Relaxed structures: P63/mmc Zn(0001) on R-3m KLaTe2(0001)

13 cells of Zn(0001) on 4 of KLaTe2(0001), with [52-70] along [1-210]; the film is strained by −1.0% and −1.0% in the plane and +2.4% along its normal. The learned potential PET-MAD placed the film on the substrate, for up to three pairs of terminations. DFT then relaxed up to 6 Å on each side of the interface, with the rest of the substrate held and the rest of the film rigid, and the same atoms of each slab alone.

The interface (K12La12Te24Zn65), relaxed in r2SCAN+rVV10:
113
Lattice="-9.3835 0 0 4.6917 -8.1263 0 0 0 50.4" pbc="T T F"
K -2.374 -4.082 7.258
K -4.72 -0.019 7.258
Te 0.013 -5.412 9.145
Te -2.333 -1.349 9.145
Te -4.708 -5.43 9.182
Te -7.054 -1.367 9.182
La -2.369 -6.787 10.95
La 2.365 -6.765 10.928
La -4.714 -2.724 10.95
La 0.019 -2.702 10.928
Te -2.346 -4.063 12.708
Te 2.346 -4.063 12.708
Te -4.692 0 12.708
Te 0 0 12.708
K -4.692 -5.418 14.971
K 0 -5.418 14.971
K -7.038 -1.354 14.971
K -2.346 -1.354 14.971
Te -2.346 -6.772 17.235
Te 2.346 -6.772 17.235
Te -4.692 -2.709 17.235
Te 0 -2.709 17.235
La -2.346 -4.063 19.015
La 2.346 -4.063 19.015
La -4.692 0 19.015
La 0 0 19.015
Te -4.692 -5.418 20.794
Te 0 -5.418 20.794
Te -7.038 -1.354 20.794
Te -2.346 -1.354 20.794
K -2.346 -6.772 23.058
K 2.346 -6.772 23.058
K -4.692 -2.709 23.058
K 0 -2.709 23.058
Te -2.346 -4.063 25.322
Te 2.346 -4.063 25.322
Te -4.692 0 25.322
Te 0 0 25.322
La -4.712 -5.429 27.096
La 0.019 -5.406 27.119
La -7.058 -1.365 27.096
La -2.327 -1.343 27.118
Te -2.388 -6.794 28.866
Te 2.38 -6.75 28.891
Te -4.735 -2.732 28.863
Te 0.034 -2.688 28.894
K -2.35 -4.062 30.724
K -4.692 -0.003 30.723
Zn 4.167 -7.327 33.581
Zn -2.697 -6.704 33.637
Zn 2.357 -5.457 33.568
Zn 0.559 -3.577 33.594
Zn -6.304 -2.954 33.592
Zn -1.246 -1.706 33.648
Zn -8.113 -1.078 33.586
Zn -0.165 -6.077 33.731
Zn -4.508 -4.828 33.682
Zn -3.783 -2.326 33.723
Zn 1.652 -7.953 33.756
Zn -5.6 -0.457 33.832
Zn -1.966 -4.205 33.872
Zn 2.745 -6.866 36.045
Zn -4.127 -6.253 36.044
Zn 0.942 -4.992 36.042
Zn -5.936 -4.375 36.037
Zn -7.731 -2.498 36.029
Zn -0.15 -0.62 36.033
Zn 0.218 -7.496 36.084
Zn -1.593 -5.636 36.09
Zn -3.411 -3.75 36.086
Zn -0.855 -3.114 36.073
Zn -5.211 -1.885 36.078
Zn -2.668 -1.25 36.069
Zn -7.028 0.001 36.069
Zn 1.635 -7.941 38.353
Zn 4.161 -7.316 38.353
Zn -2.696 -6.691 38.353
Zn -0.17 -6.066 38.353
Zn 2.357 -5.441 38.353
Zn -4.501 -4.815 38.353
Zn -1.974 -4.19 38.353
Zn 0.552 -3.565 38.353
Zn -6.305 -2.94 38.353
Zn -3.779 -2.315 38.353
Zn -1.253 -1.69 38.353
Zn -8.11 -1.065 38.353
Zn -5.583 -0.44 38.353
Zn 0.189 -7.528 40.693
Zn 2.716 -6.903 40.693
Zn -4.142 -6.278 40.693
Zn -1.615 -5.653 40.693
Zn 0.911 -5.027 40.693
Zn -5.946 -4.402 40.693
Zn -3.42 -3.777 40.693
Zn -0.893 -3.152 40.693
Zn -7.751 -2.527 40.693
Zn -5.224 -1.902 40.693
Zn -2.698 -1.277 40.693
Zn -0.172 -0.652 40.693
Zn -7.029 -0.027 40.693
Zn 1.631 -7.949 43.113
Zn 4.157 -7.324 43.113
Zn -2.7 -6.699 43.113
Zn -0.173 -6.074 43.113
Zn 2.353 -5.449 43.113
Zn -4.504 -4.823 43.113
Zn -1.978 -4.198 43.113
Zn 0.548 -3.573 43.113
Zn -6.309 -2.948 43.113
Zn -3.782 -2.323 43.113
Zn -1.256 -1.698 43.113
Zn -8.113 -1.073 43.113
Zn -5.587 -0.448 43.113

The strained slab of P63/mmc Zn(0001) alone (Zn65), relaxed in r2SCAN+rVV10:
65
Lattice="-9.3835 0 0 4.6917 -8.1263 0 0 0 23.04" pbc="T T F"
Zn 1.645 -7.944 6.863
Zn 4.171 -7.319 6.863
Zn -2.686 -6.694 6.864
Zn -0.16 -6.069 6.863
Zn 2.367 -5.444 6.864
Zn -4.49 -4.819 6.863
Zn -1.964 -4.193 6.863
Zn 0.562 -3.568 6.863
Zn -6.295 -2.943 6.863
Zn -3.769 -2.318 6.863
Zn -1.243 -1.693 6.864
Zn -8.1 -1.068 6.863
Zn -5.573 -0.443 6.863
Zn -2.309 -8.12 9.229
Zn 0.218 -7.495 9.229
Zn 2.744 -6.87 9.229
Zn -4.113 -6.245 9.229
Zn -1.587 -5.62 9.228
Zn 0.939 -4.995 9.229
Zn -5.918 -4.369 9.228
Zn -3.391 -3.744 9.229
Zn -0.865 -3.119 9.228
Zn -7.722 -2.494 9.229
Zn -5.196 -1.869 9.228
Zn -2.67 -1.244 9.229
Zn -0.143 -0.619 9.228
Zn 1.647 -7.933 11.51
Zn 4.173 -7.308 11.51
Zn -2.684 -6.683 11.51
Zn -0.158 -6.058 11.51
Zn 2.369 -5.433 11.51
Zn -4.489 -4.808 11.51
Zn -1.962 -4.182 11.51
Zn 0.564 -3.557 11.51
Zn -6.293 -2.932 11.51
Zn -3.767 -2.307 11.51
Zn -1.24 -1.682 11.51
Zn -8.098 -1.057 11.51
Zn -5.571 -0.432 11.51
Zn 0.202 -7.52 13.849
Zn 2.728 -6.895 13.849
Zn -4.129 -6.27 13.849
Zn -1.603 -5.645 13.849
Zn 0.923 -5.02 13.849
Zn -5.934 -4.394 13.849
Zn -3.408 -3.769 13.849
Zn -0.881 -3.144 13.849
Zn -7.738 -2.519 13.849
Zn -5.212 -1.894 13.849
Zn -2.686 -1.269 13.849
Zn -0.159 -0.644 13.849
Zn -7.017 -0.019 13.849
Zn 1.643 -7.941 16.27
Zn 4.17 -7.316 16.27
Zn -2.687 -6.691 16.27
Zn -0.161 -6.066 16.27
Zn 2.365 -5.441 16.27
Zn -4.492 -4.816 16.27
Zn -1.966 -4.19 16.27
Zn 0.561 -3.565 16.27
Zn -6.296 -2.94 16.27
Zn -3.77 -2.315 16.27
Zn -1.244 -1.69 16.27
Zn -8.101 -1.065 16.27
Zn -5.575 -0.44 16.27
